Relaxed structures: Fd-3m PrPt2(100) on Fm-3m Cu(100)

2 cells of PrPt2(100) on 9 of Cu(100), with [010] along [011]; the film is strained by −2.5% and −2.5% in the plane and +3.4% along its normal. The learned potential PET-MAD placed the film on the substrate, for up to three pairs of terminations. DFT then relaxed up to 6 Å on each side of the interface, with the rest of the substrate held and the rest of the film rigid, and the same atoms of each slab alone.

The interface (63 Cu, 12 Pr and 24 Pt atoms), relaxed in r2SCAN+rVV10:
99
Lattice="7.5718 0 0 0 7.5718 0 0 0 38.4" pbc="T T F"
Cu 0 2.523 7.384
Cu 2.524 2.523 7.384
Cu 5.048 2.523 7.384
Cu 0 5.047 7.384
Cu 2.524 5.047 7.384
Cu 5.048 5.047 7.384
Cu 0 7.57 7.384
Cu 2.524 7.57 7.384
Cu 5.048 7.57 7.384
Cu 1.261 1.261 9.102
Cu 3.785 1.261 9.102
Cu 6.309 1.261 9.102
Cu 1.261 3.784 9.102
Cu 3.785 3.784 9.102
Cu 6.309 3.784 9.102
Cu 1.261 6.308 9.102
Cu 3.785 6.308 9.102
Cu 6.309 6.308 9.102
Cu 0.001 0.001 10.88
Cu 2.525 0.001 10.88
Cu 5.048 0.001 10.88
Cu 0.001 2.525 10.88
Cu 2.525 2.525 10.88
Cu 5.048 2.525 10.88
Cu 0.001 5.049 10.88
Cu 2.525 5.049 10.88
Cu 5.048 5.049 10.88
Cu 1.262 1.262 12.634
Cu 3.786 1.262 12.634
Cu 6.31 1.262 12.634
Cu 1.262 3.786 12.634
Cu 3.786 3.786 12.634
Cu 6.31 3.786 12.634
Cu 1.262 6.31 12.634
Cu 3.786 6.31 12.634
Cu 6.31 6.31 12.634
Cu 2.537 0.01 14.418
Cu 5.045 0.004 14.427
Cu 2.525 2.544 14.434
Cu 5.03 2.541 14.426
Cu 7.566 2.526 14.428
Cu 2.525 5.046 14.415
Cu 5.028 5.046 14.435
Cu 7.561 5.034 14.419
Cu 0.01 7.56 14.414
Cu 6.309 1.259 16.138
Cu 1.299 1.262 16.178
Cu 3.783 1.318 16.228
Cu 1.222 3.784 16.209
Cu 6.252 3.787 16.23
Cu 1.298 6.273 16.163
Cu 3.788 6.347 16.206
Cu 6.31 6.271 16.181
Cu 3.733 3.835 16.26
Cu 0.092 7.48 17.821
Cu 5.187 0.098 17.908
Cu 7.468 2.382 17.906
Cu 2.582 0.028 17.972
Cu 2.426 2.614 18.036
Cu 4.99 2.577 18.017
Cu 7.543 4.989 17.981
Cu 2.439 5.133 18.042
Cu 4.954 5.139 18.033
Pt 0.702 3.427 20.005
Pt 4.121 6.849 19.997
Pt 2.354 1.247 20.164
Pt 6.301 5.191 20.167
Pr 7.008 0.539 20.509
Pr 3.537 4.013 20.621
Pt 4.379 1.242 21.994
Pt 6.306 3.168 21.996
Pt 0.589 5.093 22.124
Pt 2.455 6.956 22.12
Pr 1.496 2.235 22.874
Pr 5.312 6.053 22.875
Pt 6.265 1.283 23.984
Pt 4.366 3.181 23.967
Pt 2.479 5.069 24.042
Pt 0.588 6.961 24.062
Pr 3.421 0.355 24.96
Pr 7.192 4.127 24.96
Pt 0.579 1.288 25.985
Pt 2.471 3.181 25.983
Pt 4.365 5.074 25.985
Pt 6.257 6.967 25.983
Pr 5.312 2.236 26.974
Pr 1.526 6.021 26.974
Pt 2.466 1.285 28.021
Pt 0.584 3.17 28.031
Pt 6.252 5.071 28.021
Pt 4.37 6.955 28.031
Pr 7.195 0.333 28.995
Pr 3.409 4.119 28.995
Pt 4.385 1.307 30
Pt 6.227 3.149 29.992
Pt 0.6 5.093 30
Pt 2.442 6.935 29.992
Pr 1.509 2.231 30.995
Pr 5.295 6.017 30.995

The strained slab of Fd-3m PrPt2(100) alone (12 Pr and 24 Pt atoms), relaxed in r2SCAN+rVV10:
36
Lattice="7.5718 0 0 0 7.5718 0 0 0 24" pbc="T T F"
Pt 2.44 1.325 6.637
Pt 0.563 3.194 6.637
Pt 6.222 5.108 6.637
Pt 4.352 6.983 6.637
Pr 7.182 0.365 7.077
Pr 3.393 4.154 7.077
Pt 4.338 1.311 8.529
Pt 6.233 3.208 8.528
Pt 0.552 5.097 8.526
Pt 2.447 6.994 8.525
Pr 1.5 2.26 9.368
Pr 5.286 6.046 9.368
Pt 6.225 1.322 10.472
Pt 4.346 3.2 10.471
Pt 2.439 5.107 10.471
Pt 0.56 6.986 10.47
Pr 3.393 0.367 11.476
Pr 7.179 4.152 11.476
Pt 0.552 1.313 12.44
Pt 2.444 3.206 12.439
Pt 4.338 5.099 12.44
Pt 6.23 6.992 12.439
Pr 5.285 2.26 13.43
Pr 1.499 6.046 13.43
Pt 2.439 1.31 14.477
Pt 0.557 3.194 14.487
Pt 6.225 5.096 14.477
Pt 4.343 6.98 14.487
Pr 7.168 0.358 15.451
Pr 3.383 4.144 15.451
Pt 6.2 3.174 16.448
Pt 2.415 6.96 16.448
Pt 4.359 1.332 16.456
Pt 0.573 5.118 16.456
Pr 1.482 2.255 17.451
Pr 5.268 6.041 17.451

The interface (63 Cu, 12 Pr and 24 Pt atoms), relaxed in r2SCAN+rVV10:
99
Lattice="7.5718 0 0 0 7.5718 0 0 0 38.4" pbc="T T F"
Cu 0 2.523 7.232
Cu 2.524 2.523 7.232
Cu 5.048 2.523 7.232
Cu 0 5.047 7.232
Cu 2.524 5.047 7.232
Cu 5.048 5.047 7.232
Cu 0 7.57 7.232
Cu 2.524 7.57 7.232
Cu 5.048 7.57 7.232
Cu 1.261 1.261 8.95
Cu 3.785 1.261 8.95
Cu 6.309 1.261 8.95
Cu 1.261 3.784 8.95
Cu 3.785 3.784 8.95
Cu 6.309 3.784 8.95
Cu 1.261 6.308 8.95
Cu 3.785 6.308 8.95
Cu 6.309 6.308 8.95
Cu 0.001 0.001 10.728
Cu 2.525 0.001 10.728
Cu 5.048 0.001 10.728
Cu 0.001 2.525 10.728
Cu 2.525 2.525 10.728
Cu 5.048 2.525 10.728
Cu 0.001 5.049 10.728
Cu 2.525 5.049 10.728
Cu 5.048 5.049 10.728
Cu 1.262 1.262 12.482
Cu 3.786 1.262 12.482
Cu 6.31 1.262 12.482
Cu 1.262 3.786 12.482
Cu 3.786 3.786 12.482
Cu 6.31 3.786 12.482
Cu 1.262 6.31 12.482
Cu 3.786 6.31 12.482
Cu 6.31 6.31 12.482
Cu 2.546 0.022 14.279
Cu 5.047 0.017 14.282
Cu 7.57 0.008 14.273
Cu 2.542 2.522 14.282
Cu 5.042 2.517 14.276
Cu 7.57 2.515 14.269
Cu 2.533 5.046 14.273
Cu 5.04 5.046 14.269
Cu 7.557 5.032 14.268
Cu 1.266 3.747 16.02
Cu 6.253 3.728 16.041
Cu 1.27 6.315 15.96
Cu 6.273 6.313 16.02
Cu 1.285 1.282 16.067
Cu 3.836 1.311 16.116
Cu 6.338 1.264 16.089
Cu 3.788 3.813 16.089
Cu 3.808 6.332 16.067
Cu 7.504 4.978 17.584
Cu 2.555 0.028 17.762
Cu 2.4 5.152 17.752
Cu 0.107 7.445 17.751
Cu 0.039 2.496 17.908
Cu 2.517 2.605 17.862
Cu 5.023 5.087 17.907
Cu 5.132 7.565 17.861
Cu 5.113 2.588 17.97
Pt 6.673 0.886 19.758
Pt 3.418 4.142 19.757
Pr 3.744 1.212 20.205
Pr 0.338 5.374 20.244
Pt 1.135 0.557 21.589
Pt 7.069 2.654 21.647
Pt 5.187 4.533 21.647
Pt 3.091 6.174 21.589
Pr 2.236 3.428 22.473
Pr 5.961 7.272 22.47
Pt 3.217 0.683 23.457
Pt 5.118 2.583 23.598
Pt 7.023 4.49 23.593
Pt 1.327 6.365 23.659
Pr 0.345 1.599 24.543
Pr 4.135 5.382 24.543
Pt 5.074 0.643 25.543
Pt 3.182 2.536 25.549
Pt 1.289 4.429 25.543
Pt 6.968 6.322 25.549
Pr 6.015 3.479 26.578
Pr 2.229 7.265 26.578
Pt 6.981 0.662 27.559
Pt 1.31 2.56 27.57
Pt 3.196 4.448 27.559
Pt 5.096 6.346 27.57
Pr 4.104 1.569 28.621
Pr 0.318 5.355 28.621
Pt 1.336 0.68 29.554
Pt 7.007 2.591 29.559
Pt 5.122 4.465 29.554
Pt 3.221 6.377 29.559
Pr 2.049 3.298 30.922
Pr 5.835 7.083 30.922
Pt 4.855 2.321 31.194
Pt 1.069 6.107 31.194

The strained slab of Fd-3m PrPt2(100) alone (12 Pr and 24 Pt atoms), relaxed in r2SCAN+rVV10:
36
Lattice="7.5718 0 0 0 7.5718 0 0 0 25.6" pbc="T T F"
Pt 6.788 0.46 7.232
Pt 3.002 4.246 7.232
Pr 4.017 1.472 7.579
Pr 0.231 5.258 7.579
Pt 1.352 0.721 8.839
Pt 7.047 2.594 8.841
Pt 5.138 4.507 8.839
Pt 3.261 6.38 8.841
Pr 2.209 3.452 9.813
Pr 5.995 7.238 9.813
Pt 5.037 2.498 10.722
Pt 1.251 6.284 10.722
Pt 3.145 0.602 10.871
Pt 6.931 4.388 10.871
Pr 0.343 1.586 11.854
Pr 4.129 5.372 11.854
Pt 5.095 0.656 12.789
Pt 3.202 2.549 12.794
Pt 1.309 4.442 12.789
Pt 6.988 6.335 12.794
Pr 6.035 3.492 13.824
Pr 2.249 7.278 13.824
Pt 7.002 0.674 14.805
Pt 1.33 2.573 14.816
Pt 3.216 4.46 14.805
Pt 5.116 6.359 14.816
Pr 4.123 1.581 15.867
Pr 0.338 5.367 15.867
Pt 1.356 0.692 16.8
Pt 7.027 2.603 16.805
Pt 5.142 4.478 16.8
Pt 3.241 6.389 16.805
Pr 2.069 3.31 18.168
Pr 5.855 7.096 18.168
Pt 4.875 2.334 18.44
Pt 1.089 6.12 18.44

The interface (63 Cu, 12 Pr and 24 Pt atoms), relaxed in r2SCAN+rVV10:
99
Lattice="7.5718 0 0 0 7.5718 0 0 0 38.4" pbc="T T F"
Cu 0 2.523 7.599
Cu 2.524 2.523 7.599
Cu 5.048 2.523 7.599
Cu 0 5.047 7.599
Cu 2.524 5.047 7.599
Cu 5.048 5.047 7.599
Cu 0 7.57 7.599
Cu 2.524 7.57 7.599
Cu 5.048 7.57 7.599
Cu 1.261 1.261 9.317
Cu 3.785 1.261 9.317
Cu 6.309 1.261 9.317
Cu 1.261 3.784 9.317
Cu 3.785 3.784 9.317
Cu 6.309 3.784 9.317
Cu 1.261 6.308 9.317
Cu 3.785 6.308 9.317
Cu 6.309 6.308 9.317
Cu 0.001 0.001 11.095
Cu 2.525 0.001 11.095
Cu 5.048 0.001 11.095
Cu 0.001 2.525 11.095
Cu 2.525 2.525 11.095
Cu 5.048 2.525 11.095
Cu 0.001 5.049 11.095
Cu 2.525 5.049 11.095
Cu 5.048 5.049 11.095
Cu 1.262 1.262 12.849
Cu 3.786 1.262 12.849
Cu 6.31 1.262 12.849
Cu 1.262 3.786 12.849
Cu 3.786 3.786 12.849
Cu 6.31 3.786 12.849
Cu 1.262 6.31 12.849
Cu 3.786 6.31 12.849
Cu 6.31 6.31 12.849
Cu 2.481 0.024 14.643
Cu 5.074 0.027 14.629
Cu 0.025 2.481 14.643
Cu 2.497 2.497 14.631
Cu 5.083 2.484 14.634
Cu 0.028 5.074 14.629
Cu 2.485 5.082 14.634
Cu 5.087 5.086 14.617
Cu 7.561 7.561 14.672
Cu 3.789 3.788 16.189
Cu 6.416 3.814 16.281
Cu 3.815 6.415 16.28
Cu 1.239 1.238 16.524
Cu 6.319 1.169 16.514
Cu 3.747 1.261 16.473
Cu 1.262 3.745 16.473
Cu 1.17 6.317 16.514
Cu 6.307 6.307 16.56
Cu 5.058 2.742 17.805
Cu 2.743 5.056 17.805
Cu 7.516 2.542 18.256
Cu 2.543 7.514 18.256
Cu 2.473 2.471 18.42
Cu 6.372 4.748 18.487
Cu 4.748 6.368 18.487
Cu 0.036 0.033 18.552
Cu 4.063 4.061 19.416
Pr 5.019 1.164 19.971
Pr 1.169 5.015 19.972
Pt 2.093 0.236 20.791
Pt 0.242 2.087 20.79
Pt 5.971 4.052 20.991
Pt 4.059 5.966 20.993
Pr 3.012 3.006 21.94
Pr 6.865 6.86 21.926
Pt 3.976 0.311 22.893
Pt 5.971 2.104 22.896
Pt 0.317 3.97 22.892
Pt 2.111 5.965 22.896
Pr 4.968 4.961 23.853
Pr 1.173 1.166 23.972
Pt 5.902 0.219 24.881
Pt 4.058 2.16 24.897
Pt 2.165 4.052 24.897
Pt 0.224 5.897 24.88
Pr 6.876 3.083 25.886
Pr 3.09 6.869 25.886
Pt 0.248 0.245 26.869
Pt 2.148 2.143 26.871
Pt 4.034 4.031 26.869
Pt 5.934 5.929 26.871
Pr 4.982 1.194 28.023
Pr 1.196 4.98 28.023
Pt 2.137 0.249 28.826
Pt 0.262 2.124 28.836
Pt 5.923 4.035 28.826
Pt 4.048 5.91 28.836
Pr 3.09 3.092 30.528
Pr 6.876 6.878 30.528
Pt 4.066 0.275 30.747
Pt 0.28 4.061 30.747
Pt 5.906 2.116 30.752
Pt 2.12 5.902 30.752

The strained slab of Fd-3m PrPt2(100) alone (12 Pr and 24 Pt atoms), relaxed in r2SCAN+rVV10:
36
Lattice="7.5718 0 0 0 7.5718 0 0 0 25.6" pbc="T T F"
Pr 6.105 3.07 6.723
Pr 1.206 5.23 8.213
Pt 0.334 2.398 8.771
Pr 6.149 0.029 8.955
Pt 1.842 0.249 9.139
Pt 6.06 4.376 9.064
Pt 3.856 5.785 9.092
Pr 3.345 2.821 9.634
Pt 4.06 0.307 11
Pt 5.982 2.24 10.98
Pt 0.441 4.032 10.981
Pt 2.184 5.975 11.161
Pr 1.076 1.122 11.825
Pr 5.109 5.125 11.822
Pt 5.953 0.289 13
Pt 4.057 2.206 12.959
Pt 2.184 4.036 13.023
Pt 0.251 5.893 13.037
Pr 6.91 3.113 13.974
Pr 3.125 6.899 13.974
Pt 0.283 0.275 14.958
Pt 2.182 2.173 14.96
Pt 4.069 4.061 14.958
Pt 5.968 5.959 14.96
Pr 5.016 1.224 16.112
Pr 1.23 5.009 16.112
Pt 2.172 0.279 16.914
Pt 0.296 2.154 16.925
Pt 5.957 4.064 16.914
Pt 4.082 5.94 16.925
Pr 3.124 3.122 18.617
Pr 6.91 6.907 18.617
Pt 4.1 0.305 18.836
Pt 5.941 2.146 18.841
Pt 0.314 4.091 18.836
Pt 2.155 5.932 18.841
